Relaxed point defects in Hf3Ni6Si8 (P4/mmm)

Each is one defect in a periodic cell, named by the atoms that it adds and removes. Nearby atoms may have rearranged, and its site needn't be the most stable one. Unless it was free, the lattice is the bulk crystal's, which may come from another functional.

One interstitial He atom (HeHf15Ni30Si40), relaxed in r2SCAN with the lattice free:
86
Lattice="0 0 -16.3415 7.5556 -3.7778 16.3415 -3.7778 -7.5556 16.3415" pbc="T T T"
Ni 0 -1.889 -10.535
Si 1.89 -1.887 -9.329
Si 1.89 -1.887 -7.013
Ni -1.888 -3.779 -5.806
Ni 0 -1.889 -5.807
Si -0.006 -3.782 -4.533
Hf 1.891 -1.905 -3.505
Ni -0.01 -3.778 -2.323
Ni 3.778 -3.778 -2.328
Si 0.175 -5.659 -1.187
Si 1.891 -3.765 -1.185
Si 5.665 -3.791 -1.185
Si 0 -1.889 -1.184
He -1.889 -5.667 0
Si 0.175 -5.659 1.187
Si 1.891 -3.765 1.185
Si 5.665 -3.791 1.185
Si 0 -1.889 1.184
Ni -3.768 -7.556 2.323
Ni -0.01 -3.778 2.323
Ni 3.778 -3.778 2.328
Hf -1.889 -5.667 3.46
Hf 1.905 -5.665 3.505
Hf 5.665 -5.65 3.505
Hf 1.891 -1.905 3.505
Si -3.772 -7.551 4.533
Si -0.005 -7.549 4.533
Si -0.006 -3.782 4.533
Si 3.778 -3.778 4.545
Ni -1.89 -7.554 5.806
Ni 1.889 -7.556 5.807
Ni -0.002 -5.667 5.806
Ni 3.777 -5.672 5.808
Ni -1.888 -3.779 5.806
Ni 1.884 -3.777 5.808
Ni 5.672 -3.779 5.808
Si -1.889 -5.667 7.014
Si 1.887 -5.666 7.013
Si 5.666 -5.669 7.013
Hf 0.002 -7.558 8.171
Hf 3.776 -7.553 8.171
Hf 0.002 -3.776 8.171
Hf 3.778 -3.778 8.171
Hf 7.553 -3.78 8.171
Si -1.889 -5.667 9.327
Si 1.887 -5.666 9.329
Si 5.666 -5.669 9.329
Ni 0.001 -9.439 10.533
Ni -1.89 -7.554 10.535
Ni 1.889 -7.556 10.535
Ni -0.002 -5.667 10.535
Ni 3.777 -5.672 10.533
Ni 1.884 -3.777 10.533
Ni 5.672 -3.779 10.533
Si -3.772 -7.551 11.809
Si 3.782 -7.562 11.809
Si -0.005 -7.549 11.809
Si 3.778 -3.778 11.796
Hf 1.873 -9.446 12.836
Hf 1.905 -5.665 12.836
Hf 5.665 -5.65 12.836
Hf -1.889 -5.667 12.881
Ni -3.768 -7.556 14.019
Ni 3.778 -7.565 14.019
Ni 0 -7.546 14.019
Si 3.602 -9.452 15.154
Si 0.013 -9.447 15.157
Si -1.882 -7.731 15.154
Si 1.889 -7.556 15.158
Si 5.659 -7.38 15.154
Si 3.765 -5.665 15.157
Si 3.602 -9.452 17.529
Si 0.013 -9.447 17.526
Si -1.882 -7.731 17.529
Si 1.889 -7.556 17.525
Si 5.659 -7.38 17.529
Si 3.765 -5.665 17.526
Ni 3.778 -7.565 18.665
Ni 0 -7.546 18.665
Hf 1.873 -9.446 19.847
Si 3.782 -7.562 20.874
Ni 0.001 -9.439 22.15
Ni 3.779 -9.444 22.148
Si 1.891 -9.445 23.354
Si 1.891 -9.445 25.67
Ni 3.779 -9.444 26.877
